Relaxed crystal structures

Zr2CrAg (I4/mmm), relaxed in r2SCAN:
{"group": "I4/mmm", "cell": {"a": 3.115, "c": 33.159}, "sites": [["Zr", "4e", 0, 0, 0.1036], ["Zr", "4e", 0, 0, 0.3279], ["Cr", "4e", 0, 0, 0.2295], ["Ag", "4e", 0, 0, 0.4592]]}

Zr2CrAg (P4/nmm), relaxed in r2SCAN:
{"group": "P4/nmm", "origin": 2, "cell": {"a": 3.102, "c": 15.911}, "sites": [["Cr", "2c", 0.25, 0.25, 0.0432], ["Zr", "2c", 0.25, 0.25, 0.8383], ["Ag", "2c", 0.25, 0.25, 0.2965], ["Zr", "2c", 0.25, 0.25, 0.5698]]}

Zr2CrAg (Fm-3m), relaxed in r2SCAN:
{"group": "Fm-3m", "cell": {"a": 6.82}, "sites": [["Cr", "4a", 0, 0, 0], ["Ag", "4b", 0.5, 0.5, 0.5], ["Zr", "8c", 0.25, 0.25, 0.25]]}

Zr2CrAg (P4/nmm), relaxed in r2SCAN:
{"group": "P4/nmm", "origin": 2, "cell": {"a": 3.114, "c": 158.119}, "sites": [["Cr", "2c", 0.25, 0.25, 0.0047], ["Cr", "2c", 0.25, 0.25, 0.986], ["Cr", "2c", 0.25, 0.25, 0.0233], ["Cr", "2c", 0.25, 0.25, 0.9673], ["Cr", "2c", 0.25, 0.25, 0.042], ["Cr", "2c", 0.25, 0.25, 0.9487], ["Cr", "2c", 0.25, 0.25, 0.0607], ["Cr", "2c", 0.25, 0.25, 0.93], ["Cr", "2c", 0.25, 0.25, 0.0794], ["Cr", "2c", 0.25, 0.25, 0.9115], ["Zr", "2c", 0.25, 0.25, 0.1003], ["Ag", "2c", 0.25, 0.25, 0.8863], ["Zr", "2c", 0.25, 0.25, 0.1271], ["Zr", "2c", 0.25, 0.25, 0.8589], ["Ag", "2c", 0.25, 0.25, 0.1544], ["Zr", "2c", 0.25, 0.25, 0.8323], ["Zr", "2c", 0.25, 0.25, 0.1818], ["Ag", "2c", 0.25, 0.25, 0.8049], ["Zr", "2c", 0.25, 0.25, 0.2084], ["Zr", "2c", 0.25, 0.25, 0.7776], ["Ag", "2c", 0.25, 0.25, 0.2357], ["Zr", "2c", 0.25, 0.25, 0.751], ["Zr", "2c", 0.25, 0.25, 0.2631], ["Ag", "2c", 0.25, 0.25, 0.7236], ["Zr", "2c", 0.25, 0.25, 0.2897], ["Zr", "2c", 0.25, 0.25, 0.6963], ["Ag", "2c", 0.25, 0.25, 0.317], ["Zr", "2c", 0.25, 0.25, 0.6696], ["Zr", "2c", 0.25, 0.25, 0.3444], ["Ag", "2c", 0.25, 0.25, 0.6423], ["Zr", "2c", 0.25, 0.25, 0.371], ["Zr", "2c", 0.25, 0.25, 0.615], ["Ag", "2c", 0.25, 0.25, 0.3984], ["Zr", "2c", 0.25, 0.25, 0.5883], ["Zr", "2c", 0.25, 0.25, 0.4257], ["Ag", "2c", 0.25, 0.25, 0.561], ["Zr", "2c", 0.25, 0.25, 0.4523], ["Zr", "2c", 0.25, 0.25, 0.5336], ["Ag", "2c", 0.25, 0.25, 0.4797], ["Zr", "2c", 0.25, 0.25, 0.507]]}

Zr2CrAg (P4/n), relaxed in r2SCAN:
{"group": "P4/n", "origin": 1, "cell": {"a": 6.554, "c": 36.459}, "sites": [["Cr", "2c", 0, 0.5, 0.0205], ["Cr", "8g", 0.2011, 0.8985, 0.0213], ["Cr", "2c", 0, 0.5, 0.9375], ["Cr", "8g", 0.691, 0.3999, 0.0594], ["Zr", "8g", 0.3489, 0.3048, 0.1142], ["Ag", "4f", 0, 0, 0.1788], ["Ag", "2c", 0, 0.5, 0.1684], ["Ag", "2c", 0, 0.5, 0.8272], ["Zr", "8g", 0.2461, 0.2511, 0.2261], ["Zr", "4f", 0, 0, 0.283], ["Zr", "2c", 0, 0.5, 0.2839], ["Zr", "2c", 0, 0.5, 0.7176], ["Ag", "8g", 0.252, 0.2471, 0.3362], ["Zr", "4f", 0, 0, 0.3895], ["Zr", "2c", 0, 0.5, 0.3891], ["Zr", "2c", 0, 0.5, 0.6101], ["Zr", "8g", 0.2492, 0.2509, 0.4468], ["Ag", "2b", 0, 0, 0.5], ["Ag", "2c", 0, 0.5, 0.5005]]}

Zr2CrAg (P4mm), relaxed in r2SCAN:
{"group": "P4mm", "cell": {"a": 3.097, "c": 15.887}, "sites": [["Cr", "1a", 0, 0, 0], ["Cr", "1b", 0.5, 0.5, 0.086], ["Zr", "1a", 0, 0, 0.204], ["Ag", "1b", 0.5, 0.5, 0.3395], ["Zr", "1a", 0, 0, 0.471], ["Ag", "1b", 0.5, 0.5, 0.602], ["Zr", "1a", 0, 0, 0.7357], ["Zr", "1b", 0.5, 0.5, 0.8794]]}

Zr2CrAg (P4/nmm), no spin, relaxed in r2SCAN:
{"group": "P4/nmm", "origin": 2, "cell": {"a": 2.993, "c": 163.03}, "sites": [["Cr", "2c", 0.25, 0.25, 0.0042], ["Cr", "2c", 0.25, 0.25, 0.9874], ["Cr", "2c", 0.25, 0.25, 0.0211], ["Cr", "2c", 0.25, 0.25, 0.9705], ["Cr", "2c", 0.25, 0.25, 0.038], ["Cr", "2c", 0.25, 0.25, 0.9537], ["Cr", "2c", 0.25, 0.25, 0.0549], ["Cr", "2c", 0.25, 0.25, 0.937], ["Cr", "2c", 0.25, 0.25, 0.0719], ["Cr", "2c", 0.25, 0.25, 0.9203], ["Zr", "2c", 0.25, 0.25, 0.091], ["Ag", "2c", 0.25, 0.25, 0.8951], ["Zr", "2c", 0.25, 0.25, 0.1186], ["Zr", "2c", 0.25, 0.25, 0.8672], ["Ag", "2c", 0.25, 0.25, 0.1465], ["Zr", "2c", 0.25, 0.25, 0.8398], ["Zr", "2c", 0.25, 0.25, 0.1744], ["Ag", "2c", 0.25, 0.25, 0.8119], ["Zr", "2c", 0.25, 0.25, 0.2018], ["Zr", "2c", 0.25, 0.25, 0.784], ["Ag", "2c", 0.25, 0.25, 0.2297], ["Zr", "2c", 0.25, 0.25, 0.7566], ["Zr", "2c", 0.25, 0.25, 0.2576], ["Ag", "2c", 0.25, 0.25, 0.7287], ["Zr", "2c", 0.25, 0.25, 0.285], ["Zr", "2c", 0.25, 0.25, 0.7009], ["Ag", "2c", 0.25, 0.25, 0.3128], ["Zr", "2c", 0.25, 0.25, 0.6735], ["Zr", "2c", 0.25, 0.25, 0.3407], ["Ag", "2c", 0.25, 0.25, 0.6456], ["Zr", "2c", 0.25, 0.25, 0.3681], ["Zr", "2c", 0.25, 0.25, 0.6177], ["Ag", "2c", 0.25, 0.25, 0.396], ["Zr", "2c", 0.25, 0.25, 0.5903], ["Zr", "2c", 0.25, 0.25, 0.4239], ["Ag", "2c", 0.25, 0.25, 0.5624], ["Zr", "2c", 0.25, 0.25, 0.4513], ["Zr", "2c", 0.25, 0.25, 0.5345], ["Ag", "2c", 0.25, 0.25, 0.4792], ["Zr", "2c", 0.25, 0.25, 0.5071]]}

Zr2CrAg (P4/nmm), relaxed in r2SCAN:
{"group": "P4/nmm", "origin": 2, "cell": {"a": 3.112, "c": 63.32}, "sites": [["Zr", "2c", 0.25, 0.25, 0.0175], ["Zr", "2c", 0.25, 0.25, 0.0841], ["Zr", "2c", 0.25, 0.25, 0.2207], ["Zr", "2c", 0.25, 0.25, 0.2873], ["Zr", "2c", 0.25, 0.25, 0.6106], ["Zr", "2c", 0.25, 0.25, 0.6776], ["Zr", "2c", 0.25, 0.25, 0.8143], ["Zr", "2c", 0.25, 0.25, 0.8809], ["Cr", "2c", 0.25, 0.25, 0.4189], ["Cr", "2c", 0.25, 0.25, 0.4651], ["Cr", "2c", 0.25, 0.25, 0.5117], ["Cr", "2c", 0.25, 0.25, 0.5586], ["Ag", "2c", 0.25, 0.25, 0.1524], ["Ag", "2c", 0.25, 0.25, 0.3557], ["Ag", "2c", 0.25, 0.25, 0.746], ["Ag", "2c", 0.25, 0.25, 0.9492]]}
